Relaxed surfaces of ZnTi4Co2Au2 (I4/mmm)

Miller indices refer to the conventional cell with roughly a = 3.0 Å, c = 29.3 Å. A slab's termination, or an adsorbate's site, needn't be the most stable one. Unless it was free, the lattice is the bulk crystal's, which may come from another functional.

A (001) slab (4 Au, 4 Co, 8 Ti and 2 Zn atoms), relaxed in r2SCAN:
18
Lattice="3.1561 0 0 0 6.3122 0 0 0 26.5133" pbc="T T F"
Au 3.15 3.201 7.266
Au 3.15 6.286 7.265
Ti 1.571 1.587 8.836
Ti 1.572 4.744 8.906
Co 3.148 0.148 10.342
Co 3.148 3.027 10.342
Ti 1.57 1.588 11.731
Ti 1.57 4.744 11.666
Zn 3.147 0.011 13.266
Zn 3.147 3.166 13.265
Ti 1.569 4.744 14.8
Ti 1.569 1.59 14.866
Co 3.147 3.307 16.188
Co 3.147 6.185 16.189
Ti 1.569 1.587 17.625
Ti 1.569 4.743 17.696
Au 3.147 0.043 19.266
Au 3.147 3.129 19.265

A (001) slab with H added as an adsorbate (8 Au, 8 Co, 1 H, 16 Ti and 4 Zn atoms), relaxed in r2SCAN with the first 20 atoms held:
37
Lattice="6.3122 0 0 0 6.3122 0 0 0 26.5133" pbc="T T F"
Au 3.15 3.201 6.016
Au 6.306 3.201 6.016
Au 3.15 6.286 6.015
Au 6.306 6.286 6.015
Ti 1.571 1.587 7.586
Ti 4.728 1.587 7.586
Ti 1.572 4.744 7.656
Ti 4.728 4.744 7.656
Co 3.148 0.148 9.092
Co 6.305 0.148 9.092
Co 3.148 3.027 9.092
Co 6.304 3.027 9.092
Ti 1.57 4.744 10.416
Ti 4.726 4.744 10.416
Ti 1.57 1.588 10.481
Ti 4.726 1.588 10.481
Zn 3.147 0.011 12.016
Zn 6.304 0.011 12.016
Zn 3.147 3.166 12.015
Zn 6.304 3.166 12.015
Ti 1.568 1.589 13.606
Ti 4.725 1.589 13.598
Ti 1.574 4.744 13.577
Ti 4.723 4.744 13.553
Co 3.15 3.303 14.982
Co 6.302 3.308 14.954
Co 3.15 6.186 14.981
Co 6.302 6.181 14.954
Ti 1.557 1.589 16.338
Ti 4.756 1.589 16.341
Ti 4.749 4.745 16.423
Ti 1.565 4.744 16.542
Au 3.169 0.118 17.969
Au 6.248 0.08 18.009
Au 3.169 3.059 17.969
Au 6.248 3.097 18.009
H 2.351 4.745 18.454

A (001) slab (8 Au, 8 Co, 16 Ti and 4 Zn atoms), relaxed in r2SCAN with the first 20 atoms held:
36
Lattice="6.3122 0 0 0 6.3122 0 0 0 26.5133" pbc="T T F"
Au 3.15 3.201 6.016
Au 6.306 3.201 6.016
Au 3.15 6.286 6.015
Au 6.306 6.286 6.015
Ti 1.571 1.587 7.586
Ti 4.728 1.587 7.586
Ti 1.572 4.744 7.656
Ti 4.728 4.744 7.656
Co 3.148 0.148 9.092
Co 6.305 0.148 9.092
Co 3.148 3.027 9.092
Co 6.304 3.027 9.092
Ti 1.57 4.744 10.416
Ti 4.726 4.744 10.416
Ti 1.57 1.588 10.481
Ti 4.726 1.588 10.481
Zn 3.147 0.011 12.016
Zn 6.304 0.011 12.016
Zn 3.147 3.166 12.015
Zn 6.304 3.166 12.015
Ti 1.57 4.744 13.549
Ti 4.726 4.744 13.548
Ti 1.569 1.589 13.614
Ti 4.726 1.589 13.612
Co 3.149 3.305 14.934
Co 6.305 3.305 14.93
Co 3.148 6.184 14.934
Co 6.305 6.184 14.93
Ti 1.573 1.589 16.373
Ti 4.725 1.589 16.372
Ti 1.573 4.744 16.448
Ti 4.724 4.745 16.446
Au 3.149 0.047 18.007
Au 6.304 0.046 18.002
Au 3.15 3.13 18.007
Au 6.304 3.131 18.002

A (001) slab with OH added as an adsorbate (8 Au, 8 Co, 1 H, 1 O, 16 Ti and 4 Zn atoms, net moment 0.5 μB), relaxed in r2SCAN with the first 20 atoms held:
38
Lattice="6.3122 0 0 0 6.3122 0 0 0 26.5133" pbc="T T F"
Au 3.15 3.201 6.016
Au 6.306 3.201 6.016
Au 3.15 6.286 6.015
Au 6.306 6.286 6.015
Ti 1.571 1.587 7.586
Ti 4.728 1.587 7.586
Ti 1.572 4.744 7.656
Ti 4.728 4.744 7.656
Co 3.148 0.148 9.092
Co 6.305 0.148 9.092
Co 3.148 3.027 9.092
Co 6.304 3.027 9.092
Ti 1.57 4.744 10.416
Ti 4.726 4.744 10.416
Ti 1.57 1.588 10.481
Ti 4.726 1.588 10.481
Zn 3.147 0.011 12.016
Zn 6.304 0.011 12.016
Zn 3.147 3.166 12.015
Zn 6.304 3.166 12.015
Ti 4.726 4.744 13.549
Ti 1.57 1.589 13.597
Ti 4.726 1.589 13.586
Ti 1.57 4.744 13.606
Co 0.011 3.306 14.972
Co 3.128 3.306 14.972
Co 0.011 6.183 14.971
Co 3.128 6.183 14.972
Ti 1.57 1.588 16.301
Ti 4.726 1.588 16.284
Ti 4.726 4.745 16.377
Ti 1.57 4.745 16.709
Au 3.277 0.162 17.931
Au 6.175 0.163 17.931
Au 3.277 3.015 17.931
Au 6.175 3.015 17.931
O 1.571 4.745 18.755
H 1.567 4.744 19.714

A (001) slab with OH added as an adsorbate (8 Au, 8 Co, 1 H, 1 O, 16 Ti and 4 Zn atoms, net moment 0.5 μB), relaxed in r2SCAN with the first 20 atoms held:
38
Lattice="6.3122 0 0 0 6.3122 0 0 0 26.5133" pbc="T T F"
Au 3.15 3.201 6.016
Au 6.306 3.201 6.016
Au 3.15 6.286 6.015
Au 6.306 6.286 6.015
Ti 1.571 1.587 7.586
Ti 4.728 1.587 7.586
Ti 1.572 4.744 7.656
Ti 4.728 4.744 7.656
Co 3.148 0.148 9.092
Co 6.305 0.148 9.092
Co 3.148 3.027 9.092
Co 6.304 3.027 9.092
Ti 1.57 4.744 10.416
Ti 4.726 4.744 10.416
Ti 1.57 1.588 10.481
Ti 4.726 1.588 10.481
Zn 3.147 0.011 12.016
Zn 6.304 0.011 12.016
Zn 3.147 3.166 12.015
Zn 6.304 3.166 12.015
Ti 1.57 4.744 13.549
Ti 1.569 1.588 13.619
Ti 4.726 1.588 13.597
Ti 4.725 4.744 13.576
Co 0.127 0.02 14.969
Co 3.011 0.022 14.97
Co 0.128 3.155 14.97
Co 3.012 3.154 14.97
Ti 4.726 1.588 16.298
Ti 4.726 4.744 16.276
Ti 1.57 4.743 16.379
Ti 1.569 1.588 16.713
Au 3.302 3.296 17.93
Au 6.15 3.297 17.93
Au 3.302 6.191 17.929
Au 6.15 6.191 17.929
O 1.571 1.585 18.752
H 1.569 1.591 19.711

A (001) slab with OH added as an adsorbate (8 Au, 8 Co, 1 H, 1 O, 16 Ti and 4 Zn atoms, net moment 0.4 μB), relaxed in r2SCAN with the first 20 atoms held:
38
Lattice="6.3122 0 0 0 6.3122 0 0 0 26.5133" pbc="T T F"
Au 3.15 3.201 6.016
Au 6.306 3.201 6.016
Au 3.15 6.286 6.015
Au 6.306 6.286 6.015
Ti 1.571 1.587 7.586
Ti 4.728 1.587 7.586
Ti 1.572 4.744 7.656
Ti 4.728 4.744 7.656
Co 3.148 0.148 9.092
Co 6.305 0.148 9.092
Co 3.148 3.027 9.092
Co 6.304 3.027 9.092
Ti 1.57 4.744 10.416
Ti 4.726 4.744 10.416
Ti 1.57 1.588 10.481
Ti 4.726 1.588 10.481
Zn 3.147 0.011 12.016
Zn 6.304 0.011 12.016
Zn 3.147 3.166 12.015
Zn 6.304 3.166 12.015
Ti 4.723 4.744 13.549
Ti 1.57 1.588 13.599
Ti 4.725 1.588 13.62
Ti 1.573 4.744 13.575
Co 3.283 0.028 14.979
Co 6.17 0.016 14.961
Co 3.283 3.148 14.978
Co 6.169 3.16 14.961
Ti 1.547 1.588 16.303
Ti 1.563 4.743 16.272
Ti 4.728 4.744 16.379
Ti 4.752 1.588 16.723
Au 0.148 3.3 17.949
Au 2.996 3.301 17.92
Au 0.149 6.187 17.946
Au 2.996 6.187 17.918
O 4.529 1.587 18.769
H 5.033 1.582 19.59

A (001) slab (8 Au, 8 Co, 16 Ti and 4 Zn atoms), relaxed in r2SCAN with the first 20 atoms held:
36
Lattice="6.3122 0 0 0 6.3122 0 0 0 26.5133" pbc="T T F"
Au 3.15 3.201 6.016
Au 6.306 3.201 6.016
Au 3.15 6.286 6.015
Au 6.306 6.286 6.015
Ti 1.571 1.587 7.586
Ti 4.728 1.587 7.586
Ti 1.572 4.744 7.656
Ti 4.728 4.744 7.656
Co 3.148 0.148 9.092
Co 6.305 0.148 9.092
Co 3.148 3.027 9.092
Co 6.304 3.027 9.092
Ti 1.57 4.744 10.416
Ti 4.726 4.744 10.416
Ti 1.57 1.588 10.481
Ti 4.726 1.588 10.481
Zn 3.147 0.011 12.016
Zn 6.304 0.011 12.016
Zn 3.147 3.166 12.015
Zn 6.304 3.166 12.015
Ti 4.725 4.744 13.548
Ti 1.57 1.588 13.614
Ti 4.726 1.588 13.564
Ti 1.57 4.744 13.605
Co 3.282 0.001 14.937
Co 6.17 0 14.935
Co 3.282 3.175 14.937
Co 6.17 3.175 14.935
Ti 1.569 1.588 16.379
Ti 1.57 4.743 16.374
Ti 4.728 4.744 16.449
Ti 4.729 1.588 16.45
Au 0.029 0.008 18.01
Au 3.113 0.009 18.006
Au 0.028 3.167 18.012
Au 3.113 3.167 18.007
